Relaxed structures: amorphous SiO2/HfO2 with an oxide layer of 75% Y and 25% Ce

Each slab has the added oxide between SiO2 below and HfO2 above. Learned potentials melted, quenched and relaxed it. DFT then relaxed only its middle, for up to 12 steps.

A slab (Ce2Hf24O109Si24Y6), relaxed in r2SCAN:
165
Lattice="10.5 0 0 0 10.5 0 0 0 29" pbc="T T F"
O 7.79 6.24 5.143
O 10.41 6.859 5.133
O 4.939 6.402 5.194
O 6.233 4.165 5.368
O 9.533 4.225 5.473
O 2.525 7.428 5.518
O 0.733 9.463 5.504
O 2.498 0.951 5.683
Si 6.339 5.727 5.698
Si 9.263 5.832 5.725
O 10.414 1.648 5.789
O 7.831 2.153 5.764
O 5.089 1.95 5.927
Si 0.988 7.881 5.853
Si 1.001 0.464 6.131
Si 6.422 2.822 6.235
Si 9.294 2.764 6.199
Si 3.802 6.824 6.31
Si 3.625 1.691 6.594
O 2.949 3.075 7.081
O 3.467 5.588 7.343
O 6.349 5.993 7.304
O 9.305 6.053 7.349
O 4.55 7.909 7.275
O 0.857 7.606 7.455
O 0.977 0.293 7.736
O 1.061 4.887 7.692
O 3.947 0.714 7.828
O 9.174 3.035 7.822
O 6.599 3.22 7.822
O 7.126 8.416 7.779
Si 2.572 4.368 7.955
Si 5.906 7.375 8.01
Si 0.24 6.236 8.085
O 9.079 9.995 8.468
O 6.504 0.295 8.573
Si 7.905 3.385 8.799
Si 7.565 9.588 8.798
Si 0.062 10.29 9.006
Si 4.96 0.486 9.051
O 2.791 4.144 9.53
O 7.844 4.853 9.576
O 5.583 7.223 9.586
O 0.384 6.299 9.664
O 4.552 9.618 9.813
O 0.275 8.914 9.882
O 8.411 2.414 10.039
O 0.109 0.951 10.105
O 4.886 1.725 10.053
O 7.176 9.114 10.339
Si 5.561 8.567 10.52
Si 10.42 7.507 10.6
Si 9.893 2.273 10.747
O 0.531 3.44 10.683
Si 2.113 3.779 10.97
O 8.906 6.985 11.019
Si 8.062 5.483 11.083
Si 4.477 2.232 11.533
O 2.834 2.423 11.553
O 5.156 3.638 11.782
O 8.718 4.33 11.995
O 2.329 5 12.027
O 6.826 6.06 11.957
O 0.756 7.568 11.959
O 5.336 8.402 12.062
O 9.66 1.868 12.309
O 4.923 1.049 12.602
Y 7.273 8.074 12.882
Y 5.898 4.661 13.43
Si 0.272 7.48 13.506
Y 10.119 0.178 13.622
O 7.269 10.262 13.624
Si 6.086 0.936 13.744
O 6.766 2.431 13.716
Hf 8.646 3.216 13.695
Hf 2.837 5.958 13.696
O 9.572 8.551 13.668
O 10.194 5.997 13.85
O 1.686 7.585 14.245
O 4.359 6.972 14.4
O 4.063 4.445 14.537
O 7.763 4.783 14.592
O 8.964 1.445 14.816
O 10.295 3.577 14.867
O 6.846 7.828 15.025
O 1.794 5.028 15.139
Si 0.183 5.112 15.141
O 5.49 0.446 15.184
O 0.845 0.382 15.319
O 2.941 2.115 15.675
Hf 7.088 9.593 16.004
Ce 3.185 0.22 16.181
Hf 3.246 3.944 16.274
Hf 4.633 7.288 16.341
Y 7.954 6.16 16.361
Ce 10.127 1.859 16.526
O 10.223 5.811 16.482
O 5.84 5.855 16.903
O 5.451 9.065 16.998
O 8.28 0.413 17.181
O 8.664 3.45 17.189
O 3.277 5.91 17.188
O 8.138 8.298 17.213
O 2.905 8.836 17.201
O 1.505 3.589 17.57
O 4.585 3.553 17.788
O 1.297 0.664 17.989
O 4.723 0.718 18.135
Y 1.2 5.76 18.282
O 8.355 5.886 18.522
O 0.502 7.705 18.675
Hf 4.795 5.436 18.791
O 4.789 7.399 18.763
Hf 4.907 9.341 19.013
Hf 1.34 9.463 18.977
Hf 8.291 0.68 19.107
O 9.786 2.059 19.127
Hf 8.404 3.929 19.064
Y 8.77 7.84 19.179
O 7.009 2.144 19.343
Hf 4.919 2.311 19.299
Hf 1.276 2.677 19.345
O 10.366 4.516 19.677
O 6.425 4.636 19.7
O 3.06 4.935 19.71
O 6.806 9.793 19.674
O 9.921 9.902 19.704
O 3.049 2.055 19.81
O 3.113 9.73 19.799
O 1.374 3.367 21.344
O 4.872 3.365 21.344
O 8.373 3.366 21.345
O 1.371 8.616 21.345
O 4.873 8.616 21.347
O 8.373 8.616 21.347
O 1.374 0.641 21.54
O 4.876 0.641 21.54
O 8.373 0.64 21.544
O 1.376 5.892 21.537
O 4.873 5.891 21.541
O 8.374 5.889 21.544
Hf 3.124 4.777 21.829
Hf 6.622 4.778 21.829
Hf 10.125 4.777 21.828
Hf 3.123 10.028 21.829
Hf 6.623 10.027 21.834
Hf 10.124 10.027 21.832
Hf 1.375 2.114 22.927
Hf 4.874 2.112 22.927
Hf 8.373 2.112 22.929
Hf 1.375 7.361 22.927
Hf 4.873 7.362 22.93
Hf 8.375 7.362 22.93
O 3.123 3.405 23.3
O 6.62 3.404 23.299
O 10.124 3.404 23.298
O 3.12 8.655 23.299
O 6.623 8.654 23.305
O 10.124 8.652 23.302
O 3.125 0.965 23.354
O 6.623 0.965 23.358
O 10.124 0.965 23.354
O 3.124 6.214 23.356
O 6.622 6.215 23.354
O 10.127 6.212 23.353

A slab (Ce2Hf24O109Si24Y6), relaxed in r2SCAN:
165
Lattice="10.5 0 0 0 10.5 0 0 0 29" pbc="T T F"
O 8.519 3.264 5.223
O 7.074 5.351 5.152
O 4.987 6.878 5.312
O 9.658 9.838 5.343
O 0.181 1.954 5.491
O 0.359 4.674 5.503
O 10.15 7.222 5.514
O 5.812 2.971 5.59
O 3.707 4.437 5.626
O 2.232 6.563 5.582
O 7.643 7.976 5.592
Si 7.146 3.866 5.82
Si 6.57 6.749 5.802
Si 9.993 3.36 5.914
Si 3.713 6.039 5.974
Si 9.18 8.419 6.019
Si 0.029 0.477 6.143
Si 0.732 6.16 6.083
O 3.584 1.677 6.235
Si 4.358 3.107 6.324
O 1.559 10.446 6.351
Si 2.772 0.63 7.193
O 7.267 3.893 7.445
O 6.54 6.491 7.39
O 9.819 3.483 7.526
O 9.779 0.637 7.587
O 3.912 6.239 7.578
O 9.44 8.628 7.638
O 0.684 6.24 7.713
O 3.672 9.899 7.795
O 4.418 3.445 7.894
O 2.139 1.494 8.421
Si 8.556 4.02 8.4
Si 5.299 6.483 8.402
O 8.817 5.601 8.723
Si 9.726 9.904 8.664
O 5.299 8.02 8.921
Si 10.271 6.216 9.081
Si 4.087 9.068 9.098
Si 4.681 3.857 9.429
O 5.417 5.329 9.509
O 0.602 10.146 9.549
O 8.425 10.03 9.615
O 2.874 8.202 9.744
Si 1.305 1.132 9.788
O 8.327 3.187 9.752
O 3.13 4.085 9.88
O 0.688 5.243 9.997
O 9.826 7.429 10.104
O 0.08 2.1 10.185
O 4.592 10.153 10.195
O 5.444 2.805 10.333
Si 2.078 4.921 10.713
Si 9.241 2.596 10.954
O 2.294 1.318 11.113
Si 8.196 10.176 11.202
Si 2.965 7.778 11.329
O 2.757 6.181 11.442
O 8.402 1.266 11.571
Si 9.29 7.458 11.681
Si 5.053 9.64 11.669
O 6.656 9.991 11.692
O 4.525 8.12 11.844
O 1.632 3.866 11.878
O 9.103 9.09 11.971
O 7.855 6.751 12.1
Y 5.891 1.967 12.211
O 9.389 3.587 12.17
O 1.966 8.643 12.175
Si 2.435 2.508 12.286
O 10.367 6.775 12.624
O 3.937 2.958 12.7
O 4.497 0.17 12.77
O 6.061 5.127 13.425
O 1.656 1.879 13.547
Y 2.213 10.222 13.503
Ce 0.135 4.823 13.6
Si 7.281 6.198 13.575
O 6.014 2.339 14.397
Hf 4.493 4.222 14.443
O 8.509 5.462 14.422
O 2.484 4.536 14.494
O 6.95 7.475 14.54
O 0.738 6.32 15.06
O 0.783 9.565 15.07
O 3.31 0.393 15.345
O 10.269 3.489 15.339
O 4.418 5.828 15.629
Y 9.743 7.817 15.641
Hf 5.074 1.284 15.8
Y 1.792 2.61 15.761
O 3.308 8.139 15.768
O 4.042 2.976 15.998
Hf 2.414 6.152 16.121
Y 5.434 7.784 16.07
Y 8.609 4.271 16.385
Hf 2.097 9.559 16.55
O 5.627 9.966 16.573
O 8.71 9.056 17.027
O 1.842 4.368 17.122
O 1.075 7.795 17.125
O 9.154 6.168 17.17
O 1.795 1.027 17.32
O 5.804 1.676 17.77
O 6.026 5.135 17.843
O 9.113 1.015 18.15
O 2.832 6.348 18.232
O 5.222 8.199 18.4
O 8.967 3.855 18.539
O 2.409 9.411 18.633
Hf 5.669 10.191 18.629
Hf 9.024 9.537 18.818
O 3.536 2.784 19.028
Hf 2.287 4.449 19.015
Ce 5.569 3.426 19.086
Hf 9.141 6.1 19.144
Hf 1.655 7.673 19.116
Hf 2.24 1.005 19.244
O 7.702 7.599 19.179
Hf 5.955 6.607 19.306
O 1.032 2.781 19.351
O 10.234 7.958 19.354
Hf 9.663 2.234 19.465
O 7.328 10.31 19.734
O 4.147 0.247 19.777
O 0.628 5.515 19.761
O 0.385 0.23 19.859
O 4.247 5.152 19.857
O 7.394 5.197 19.935
O 2.25 1.438 21.453
O 5.755 1.435 21.453
O 9.252 1.438 21.456
O 2.249 6.689 21.455
O 5.754 6.685 21.45
O 9.255 6.686 21.45
O 2.253 4.159 21.65
O 5.753 4.158 21.643
O 5.754 9.407 21.646
O 9.252 9.409 21.647
O 9.254 4.158 21.652
O 2.252 9.411 21.652
Hf 0.501 0.025 21.939
Hf 4.004 0.023 21.935
Hf 7.503 0.025 21.937
Hf 0.503 5.274 21.939
Hf 4.003 5.273 21.934
Hf 7.504 5.272 21.933
Hf 2.253 2.687 23.039
Hf 5.753 2.687 23.036
Hf 9.252 2.687 23.043
Hf 2.252 7.937 23.04
Hf 5.753 7.935 23.036
Hf 9.252 7.936 23.036
O 0.502 1.392 23.414
O 4.002 1.39 23.408
O 7.503 1.392 23.412
O 0.501 6.642 23.413
O 4.005 6.64 23.409
O 7.504 6.641 23.406
O 0.503 3.835 23.466
O 4.004 3.832 23.461
O 7.499 3.835 23.463
O 0.5 9.085 23.464
O 4.004 9.082 23.463
O 7.502 9.083 23.463

A slab (Ce2Hf24O109Si24Y6), relaxed in r2SCAN:
165
Lattice="10.5 0 0 0 10.5 0 0 0 29" pbc="T T F"
O 1.726 0.815 5.176
O 8.563 4.352 5.23
O 8.873 7.211 5.309
O 9.904 9.843 5.297
O 4.494 1.259 5.375
O 7.326 1.817 5.5
O 9.898 2.016 5.534
O 2.766 3.223 5.557
Si 0.227 0.651 5.838
O 5.592 3.574 5.781
O 6.58 5.995 5.838
Si 2.967 1.622 5.868
Si 8.563 2.838 5.915
Si 8.208 5.837 5.886
Si 5.797 2.002 6.043
O 1.761 5.754 6.062
Si 9.53 8.482 6.125
Si 2.728 4.519 6.511
Si 5.654 4.928 6.647
O 0.451 7.987 6.679
O 4.114 5.325 6.772
Si 1.43 6.865 7.213
O 8.553 8.902 7.338
O 0.432 0.506 7.454
O 2.876 1.287 7.462
O 8.455 3.114 7.529
O 8.64 5.703 7.456
O 5.712 1.647 7.614
O 2.737 7.598 7.843
O 2.188 3.916 7.926
O 6.353 4.644 8.093
Si 7.969 4.474 8.303
Si 1.719 0.686 8.437
O 0.811 6.047 8.465
Si 8.082 9.222 8.835
O 6.681 10.021 8.756
Si 6.132 1.015 9.043
O 2.539 9.889 8.982
Si 1.526 4.796 9.202
Si 2.979 8.388 9.236
O 1.186 1.419 9.7
O 4.524 8.027 9.733
O 9.05 10.246 9.666
O 7.382 1.776 9.787
O 7.895 7.905 9.766
O 8.173 4.474 9.875
O 4.892 0.952 10.101
O 0.493 4.018 10.133
O 2.56 5.428 10.367
O 5.914 5.785 10.546
O 2.064 7.947 10.512
Si 8.399 0.844 10.689
Si 5.18 7.164 10.933
Si 7.256 5.014 11.091
Ce 1.242 2.453 11.445
O 3.385 2.694 11.422
Si 2.39 6.661 11.44
Si 7.961 7.794 11.396
Si 4.273 1.387 11.542
O 9.488 1.546 11.635
O 7.306 0.066 11.675
O 8.274 6.195 11.707
O 6.322 7.937 11.863
O 3.966 6.885 12.041
O 9.068 8.673 12.08
O 6.999 3.966 12.229
O 3.443 0.161 12.278
O 5.445 1.679 12.645
O 1.298 6.635 12.627
Si 6.572 0.572 13.009
Y 10.057 5.342 13.147
O 0.571 3.436 13.152
O 1.185 0.297 13.563
Y 10.466 8.842 13.671
Si 2.775 10.387 13.788
O 7.543 1.446 13.95
Y 9.708 1.812 13.901
O 6.06 9.903 14.023
O 2.909 8.779 14.142
O 9.109 7.069 14.211
Y 5.08 7.723 14.168
Y 6.631 3.608 14.293
O 6.604 5.953 14.444
O 8.847 3.859 14.527
O 9.312 10.275 14.943
O 3.483 0.752 14.976
Si 7.845 6.754 15.169
O 0.656 5.553 15.266
O 3.77 6.502 15.41
O 7.11 8.14 15.621
Hf 1.858 7.102 15.731
O 4.83 3.424 15.75
Hf 7.396 10.199 15.753
O 0.672 8.715 15.875
O 10.482 2.096 15.965
Hf 9.955 4.175 16.277
O 6.965 1.65 16.354
O 8.471 5.86 16.38
Hf 0.036 0.185 16.742
Ce 4.555 1.518 16.723
Y 4.082 5.017 17.071
O 5.874 10.057 17.278
O 8.637 10.407 17.419
O 2.193 6.548 17.583
O 1.835 10.37 17.65
O 8.468 3.761 17.756
O 0.696 4.3 17.791
O 5.913 6.176 17.789
Hf 7.952 1.817 18.174
O 3.105 2.832 18.17
O 5.884 2.751 18.359
Hf 7.857 5.591 18.38
O 10.056 1.695 18.499
O 9.566 6.422 18.903
Hf 1.129 2.812 19.113
Hf 0.952 6.299 19.248
O 4.362 0.663 19.284
O 4.299 8.474 19.301
Hf 5.947 9.804 19.296
Hf 2.648 9.865 19.342
O 4.23 4.892 19.42
Hf 5.222 6.663 19.619
Hf 4.559 2.916 19.705
O 7.173 0.904 19.805
O 6.833 8.012 19.834
O 1.706 8.108 19.881
O 1.931 1.148 20
O 1.642 4.578 20.019
O 6.952 4.902 19.966
O 0.481 2.869 21.554
O 5.731 2.869 21.56
O 0.479 6.37 21.555
O 5.728 6.371 21.56
O 0.478 9.868 21.555
O 5.727 9.87 21.561
O 3.01 2.869 21.753
O 8.258 2.87 21.757
O 3.007 6.369 21.754
O 8.256 6.372 21.758
O 3.006 9.87 21.755
O 8.255 9.87 21.758
Hf 1.895 1.12 22.038
Hf 7.145 1.121 22.046
Hf 1.897 4.618 22.039
Hf 7.146 4.62 22.044
Hf 1.894 8.119 22.039
Hf 7.143 8.121 22.047
Hf 4.481 2.868 23.144
Hf 9.733 2.869 23.142
Hf 4.479 6.368 23.144
Hf 9.732 6.37 23.142
Hf 4.478 9.869 23.145
Hf 9.732 9.869 23.142
O 0.527 1.12 23.509
O 5.776 1.119 23.517
O 0.527 4.617 23.509
O 5.776 4.619 23.514
O 0.527 8.12 23.512
O 5.775 8.119 23.519
O 3.334 1.12 23.567
O 8.586 1.121 23.57
O 3.335 4.619 23.568
O 8.588 4.622 23.569
O 3.334 8.119 23.566
O 8.587 8.121 23.571

A slab (Ce2Hf24O109Si24Y6), relaxed in r2SCAN:
165
Lattice="10.5 0 0 0 10.5 0 0 0 29" pbc="T T F"
O 0.976 9.902 5.142
O 9.453 1.031 5.15
O 2.692 1.472 5.162
O 9.105 8.671 5.349
O 3.424 9.337 5.335
O 3.265 4.152 5.385
O 4.354 6.725 5.408
O 8.498 3.562 5.531
Si 9.963 10.041 5.661
O 0.69 3.065 5.78
O 5.934 4.643 5.82
Si 2.359 10.477 5.757
Si 9.647 2.476 5.945
Si 2.338 2.895 5.912
O 8.193 6.123 5.875
Si 4.397 5.188 6.023
Si 4.208 8.184 6.155
Si 7.524 4.675 6.26
O 5.645 8.907 6.434
Si 8.807 7.499 6.482
O 10.143 7.243 7.345
O 9.979 10.101 7.284
O 2.252 0.192 7.389
O 9.347 2.107 7.508
O 2.799 2.696 7.469
O 3.351 7.867 7.508
O 7.481 0.161 7.635
O 3.961 5.355 7.591
O 7.769 8.031 7.589
Si 6.704 9.219 7.619
O 7.533 4.379 7.846
Si 9.003 0.622 8.065
Si 2.952 1.328 8.334
Si 3.072 6.487 8.344
O 1.5 6.109 8.477
O 4.458 0.77 8.597
Si 0.05 6.725 8.796
O 6.138 9.101 9.21
Si 8.236 4.599 9.314
O 9.439 5.671 9.263
O 8.982 0.705 9.695
O 2.222 1.719 9.739
O 3.752 6.522 9.777
O 9.036 3.29 9.9
O 0.234 7.856 9.929
Y 5.636 0.952 10.304
O 7.084 4.931 10.343
Si 8.963 1.955 10.755
Si 6.407 8.57 10.795
O 4.466 2.863 10.883
O 7.684 7.685 11.022
Si 3.078 2.023 11.096
Si 3.633 7.128 11.248
O 4.994 7.949 11.441
O 7.495 1.937 11.529
Si 0.751 7.871 11.474
O 2.377 8.114 11.459
O 3.617 0.567 11.579
O 6.328 9.936 11.654
Y 5.588 4.717 11.755
O 10.119 1.74 11.873
O 2.103 2.827 12.12
O 3.636 5.81 12.193
O 0.473 6.459 12.228
O 10.443 8.964 12.304
Y 8.638 6.819 12.767
Si 0.71 2.49 12.901
Si 6.947 2.027 13.152
O 6.587 6.084 13.182
Y 4.457 10.004 13.278
O 5.591 1.255 13.397
O 6.614 3.589 13.38
O 0.101 3.863 13.444
Y 9.753 10.307 13.781
Ce 2.071 5.718 13.889
O 1.017 1.308 13.984
O 8.179 1.404 14.007
O 8.247 8.574 14.122
O 3.099 7.77 14.217
O 5.545 8.37 14.413
O 8.672 5.231 14.501
Hf 6.74 5.168 14.939
O 4.673 5.849 15.248
O 0.647 6.319 15.185
Si 4.361 7.443 15.155
Si 7.035 8.475 15.192
O 1.884 3.912 15.264
Hf 10.276 4.455 15.476
O 3.913 0.226 15.574
Y 2.303 1.848 15.839
O 7.015 7.057 15.98
O 6.813 9.891 15.989
O 9.799 10.319 15.964
O 9.797 2.643 16.125
O 6.485 3.322 16.098
Ce 8.076 1.569 16.306
O 4.256 8.021 16.683
O 9.212 5.293 17.074
Hf 4.993 10.136 17.164
O 1.316 1.081 17.619
O 6.219 1.259 17.812
O 3.697 2.189 17.806
O 1.248 5.261 17.806
O 1.199 8.399 17.803
Hf 10.419 10.077 17.792
Hf 5.449 3.309 17.908
O 6.645 5.183 17.889
Hf 5.238 6.715 18.145
O 6.1 8.609 18.128
Hf 10.418 6.713 18.161
O 4.144 4.816 18.26
Si 8.21 4.902 18.328
O 8.909 0.732 18.397
O 9.201 8.476 18.38
O 8.245 3.296 18.561
O 3.64 10.091 18.801
Hf 2.427 1.41 19.235
Hf 2.436 5.101 19.32
O 8.823 6.052 19.32
O 3.609 6.993 19.299
Hf 2.406 8.571 19.409
Hf 7.461 1.556 19.512
Hf 7.517 8.404 19.48
O 6.003 2.983 19.831
O 1.72 3.222 19.793
O 1.093 6.776 19.889
O 6.284 6.868 19.895
O 1.155 10.255 19.856
O 6.747 10.223 19.995
O 2.383 8.484 21.548
O 2.385 1.486 21.553
O 7.636 1.485 21.554
O 2.385 4.979 21.551
O 7.634 4.981 21.556
O 7.633 8.483 21.553
O 5.107 1.48 21.742
O 10.357 1.488 21.749
O 5.106 4.977 21.747
O 10.355 4.983 21.747
O 5.105 8.479 21.745
O 10.355 8.484 21.749
Hf 0.975 3.236 22.037
Hf 6.225 3.23 22.035
Hf 0.97 6.733 22.032
Hf 6.221 6.729 22.036
Hf 0.971 10.236 22.035
Hf 6.222 10.231 22.035
Hf 3.639 1.479 23.136
Hf 8.888 1.485 23.14
Hf 3.636 4.977 23.137
Hf 8.887 4.982 23.14
Hf 3.634 8.479 23.134
Hf 8.884 8.482 23.139
O 2.344 3.234 23.512
O 7.593 3.233 23.512
O 2.34 6.734 23.504
O 7.589 6.736 23.511
O 2.341 10.23 23.508
O 7.591 10.233 23.511
O 4.786 3.226 23.561
O 10.036 3.236 23.565
O 4.781 6.727 23.56
O 10.032 6.732 23.561
O 4.783 10.229 23.558
O 10.033 10.235 23.56

A slab (Ce2Hf24O109Si24Y6), relaxed in r2SCAN:
165
Lattice="10.5 0 0 0 10.5 0 0 0 29" pbc="T T F"
O 9.097 1.572 5.016
O 8.231 4.339 5.105
O 7.171 6.848 5.106
O 8.261 9.441 5.162
O 0.413 10.182 5.405
Si 9.341 0.075 5.667
Si 8.939 3.014 5.808
O 5.529 4.785 5.777
Si 7.1 5.345 5.787
Si 7.196 8.347 5.794
O 5.653 8.899 5.812
O 3.192 10.084 5.757
O 5.599 0.946 5.991
O 2.897 3.779 6.229
O 10.487 3.394 6.319
Si 4.717 10.113 6.377
Si 1.708 10.411 6.389
O 1.726 1.472 6.828
O 7.702 2.66 6.832
Si 4.393 4.19 6.835
Si 1.526 3.075 6.893
Si 6.295 1.896 7.129
O 9.164 0.213 7.285
O 7.541 5.536 7.346
O 7.702 8.119 7.324
O 5.116 2.912 7.531
O 1.435 9.415 7.645
O 3.348 7.594 7.788
O 4.487 10.1 7.986
O 4.138 5.215 8.068
O 6.744 0.899 8.32
Si 7.386 6.855 8.29
O 1.603 3.578 8.426
Si 8.28 0.438 8.605
Si 2.163 8.364 8.594
Si 4.308 6.636 8.689
O 5.848 6.997 8.789
O 1.255 7.3 9.404
O 8.798 1.692 9.5
O 8.464 9.601 9.528
Si 4.023 10.302 9.501
O 2.93 1.02 9.592
O 8.251 6.621 9.61
O 2.974 9.074 9.82
Si 1.952 3.676 10.009
O 3.68 6.573 10.215
O 0.409 10.421 10.227
O 3.532 3.629 10.349
Si 1.634 0.893 10.591
O 5.113 10.055 10.637
O 1.433 5.08 10.677
Si 2.053 6.582 10.658
O 1.171 2.445 10.769
Si 9.493 9.782 10.76
Y 8.042 2.539 11.328
O 5.984 3.018 11.259
Si 4.512 3.469 11.636
O 9.764 8.45 11.617
Y 8.401 6.549 11.719
O 8.745 0.336 11.799
O 2.237 0.228 11.961
O 2.114 7.415 12.027
Ce 4.631 8.307 11.963
O 6.399 7.488 12.08
O 8.295 4.435 12.489
O 4.423 4.859 12.513
O 3.834 2.329 12.594
Si 3.268 0.906 13.023
O 4.452 10.316 13.296
Y 0.725 8.527 13.425
Si 8.81 0.241 13.465
O 9.918 6.758 13.618
O 8.053 1.685 13.74
O 10.314 10.416 13.831
Si 4.622 5.494 14.002
O 4.259 7.108 14.051
O 7.807 9.596 14.05
O 2.34 1.121 14.324
O 6.108 5.291 14.548
Y 7.709 3.887 14.558
Y 6.061 0.366 14.754
O 0.19 4.228 14.803
Si 10.198 5.79 14.9
O 3.471 4.932 15.042
O 2.382 9.069 15.116
O 6.056 2.442 15.511
Si 2.622 0.148 15.588
O 8.74 5.722 15.625
O 1.077 6.388 15.639
Y 7.895 7.913 15.696
O 4.126 0.484 16.049
Hf 1.81 4.301 16.069
O 6.16 9.201 16.093
Ce 3.176 7.266 16.199
O 9.807 8.623 16.294
O 1.469 0.345 16.721
O 2.788 2.667 16.664
Hf 4.825 2.487 17.026
O 2.786 5.419 17.545
Hf 0.296 9.373 17.738
O 7.707 0.251 17.822
O 0.656 3.735 17.767
O 4.437 8.023 17.799
O 5.911 3.963 17.877
O 7.345 7.82 17.897
Hf 6.074 9.476 18.092
O 5.261 0.941 18.244
O 1.846 8.153 18.156
Hf 1.629 1.782 18.295
O 10.356 0.778 18.565
O 3.49 2.789 19.108
O 8.868 5.58 19.142
O 2.549 0.272 19.196
O 8.673 2.818 19.426
Hf 7.042 4.17 19.438
O 9.624 8.973 19.376
Hf 8.559 0.555 19.474
Hf 10.227 4.162 19.477
Hf 2.858 4.755 19.482
Hf 3.358 8.094 19.501
Hf 8.162 7.479 19.611
O 3.921 6.259 19.931
O 4.657 9.529 19.944
Hf 4.27 1.047 19.962
O 1.141 5.656 20.032
O 7.133 9.492 20.015
O 1.09 2.732 20.114
O 6.641 6.068 20.138
O 6.096 2.516 20.207
O 2.613 0.8 21.708
O 7.865 0.807 21.715
O 2.615 4.303 21.709
O 7.865 4.297 21.715
O 2.615 7.801 21.713
O 7.864 7.802 21.714
O 0.086 0.801 21.904
O 5.337 0.803 21.904
O 0.087 4.303 21.906
O 5.337 4.301 21.908
O 0.086 7.802 21.907
O 5.338 7.801 21.909
Hf 1.202 2.552 22.19
Hf 6.455 2.552 22.2
Hf 1.203 6.053 22.196
Hf 6.452 6.051 22.198
Hf 1.202 9.552 22.194
Hf 6.452 9.553 22.195
Hf 3.865 0.8 23.294
Hf 9.118 0.801 23.298
Hf 3.865 4.299 23.296
Hf 9.118 4.301 23.299
Hf 3.866 7.8 23.297
Hf 9.117 7.801 23.298
O 5.013 2.549 23.722
O 2.571 2.552 23.663
O 7.822 2.555 23.678
O 10.266 2.55 23.719
O 5.013 6.05 23.722
O 2.571 6.052 23.671
O 7.822 6.053 23.671
O 10.264 6.051 23.722
O 2.572 9.556 23.669
O 5.012 9.551 23.719
O 7.822 9.555 23.669
O 10.264 9.552 23.722

A slab (Ce2Hf24O109Si24Y6), relaxed in r2SCAN:
165
Lattice="10.5 0 0 0 10.5 0 0 0 30" pbc="T T F"
O 8.393 4.509 5.493
O 8.244 7.063 5.483
O 7.973 9.884 5.567
O 0.347 5.81 5.704
O 7.394 2.097 5.835
O 5.726 4.216 5.968
O 3.001 4.612 5.997
Si 9.213 5.822 6.019
O 9.852 1.128 6.171
Si 8.248 0.815 6.343
Si 7.237 3.66 6.271
Si 8.273 8.459 6.324
O 0.649 3.451 6.414
Si 1.443 4.853 6.507
O 4.195 2.248 6.604
Si 4.308 3.884 6.691
O 9.821 8.393 6.761
Si 0.405 1.994 7.051
O 1.873 1.411 7.302
O 9.158 5.789 7.646
O 1.326 9.439 7.571
Si 3.43 1.327 7.691
O 7.431 8.527 7.739
O 3.8 10.243 7.796
O 7.784 0.582 7.897
O 7.485 3.846 7.884
O 1.698 5.361 8.038
Si 0.031 8.687 8.164
O 4.382 4.26 8.295
O 10.147 2.132 8.447
O 3.086 7.684 8.358
Si 2.68 9.255 8.419
Si 8.338 4.94 8.742
Si 7.905 9.722 8.778
Si 1.965 6.646 8.977
O 0.535 7.417 9.034
O 9.495 9.501 9.108
O 3.798 1.893 9.163
O 1.738 3.42 9.52
Si 3.386 3.48 9.524
O 7.409 5.91 9.607
Si 0.144 3.077 9.686
O 9.511 4.258 9.679
O 2.331 9.76 9.914
O 7.053 9.62 10.141
O 2.393 6.206 10.451
O 4.649 8.89 10.624
O 7.977 1.709 10.856
Y 5.999 2.541 10.892
O 3.99 3.681 10.965
O 0.078 2.316 11.133
Si 7.155 5.924 11.207
Si 3.263 9.494 11.225
Si 6.12 8.93 11.289
O 6.278 4.644 11.594
O 6.607 7.395 11.658
Si 9.146 1.891 11.914
O 3.445 0.36 12.034
O 8.556 5.753 12.019
Si 2.539 6.729 12.019
O 2.479 8.37 12.075
O 3.941 6.237 12.595
O 6.042 9.616 12.735
O 9.689 0.776 12.937
O 5.672 2.344 12.917
O 8.731 3.149 12.875
O 1.297 6.173 12.87
Y 1.554 1.154 13.029
Si 8.521 4.696 13.242
Y 4.528 4.336 13.266
O 3.087 2.618 13.684
Ce 4.787 0.831 14.11
O 7.22 4.904 14.209
O 9.673 5.082 14.321
Y 6.568 7.918 14.317
O 8.516 8.916 14.471
O 2.906 0.057 14.678
Hf 0.937 5.978 14.798
O 0.782 1.802 14.878
Y 9.187 0.938 15.181
O 2.429 4.764 15.166
O 0.936 7.878 15.303
O 4.992 6.655 15.449
O 6.794 1.316 15.54
O 5.691 9.488 15.616
Hf 2.318 2.844 15.686
Hf 8.245 5.001 16.04
O 7.614 6.969 16.108
Hf 9.389 8.244 16.07
O 4.187 2.297 16.182
O 9.12 3.045 16.228
Y 2.184 9.411 16.414
O 0.001 10 16.423
Si 6.604 0.019 16.492
O 10.05 6.142 16.572
O 6.55 4.378 16.858
O 8.074 10.027 16.879
O 1.106 3.224 17.225
Ce 5.38 6.5 17.376
Si 10.064 2.985 17.58
O 5.585 0.459 17.801
Hf 5.348 2.951 17.801
O 3.906 8.678 17.862
O 2.008 0.517 18
O 4.273 4.612 18.016
O 9.315 8.145 18.189
O 9.824 1.597 18.346
O 1.304 8.281 18.265
O 9.436 4.296 18.403
O 1.774 5.463 18.411
Hf 10.313 10.17 18.524
Hf 0.16 6.511 18.622
Si 4.976 9.66 18.648
O 7.085 6.203 18.813
O 6.247 8.719 18.849
O 6.744 3.079 19.221
O 4.014 2.595 19.487
Hf 2.934 4.484 19.605
Hf 7.868 4.578 19.641
Hf 7.926 7.995 19.708
Hf 2.384 1.256 19.802
Hf 2.757 8.08 19.771
O 3.957 6.517 19.897
O 8.812 9.976 19.907
O 4.087 10.008 19.996
O 1.522 2.982 20.144
O 9.271 6.272 20.135
O 0.93 10.274 20.26
O 1.192 7.048 20.493
O 6.607 7.33 21.211
O 8.92 8.266 21.539
O 8.388 4.152 21.551
O 3.256 4.688 21.713
O 5.887 1.307 21.822
O 5.785 4.754 21.831
O 3.324 8.158 21.837
Hf 9.682 10.218 21.787
O 3.274 1.309 21.873
O 8.594 1.411 21.85
Hf 10.333 6.777 22.038
O 0.502 4.781 22.056
Hf 4.764 3.035 22.208
Hf 4.87 6.568 22.238
Hf 9.932 2.979 22.315
O 0.574 1.122 22.38
O 0.596 8.726 22.586
Hf 4.671 10.248 22.551
Hf 7.445 7.99 22.91
O 5.47 8.516 23.04
Hf 7.356 4.682 23.234
O 8.749 6.414 23.246
O 8.184 9.889 23.349
Hf 7.224 1.368 23.387
Hf 2.05 4.784 23.358
Hf 2.15 1.504 23.519
Hf 2.29 8.131 23.495
O 3.397 3.105 23.749
O 6.118 3.12 23.717
O 6.319 6.356 23.736
O 3.475 6.396 23.757
O 1.021 6.539 23.799
O 8.593 3.038 23.868
O 0.919 3.114 23.921
O 2.851 10.085 23.944
O 5.608 0.425 24.126
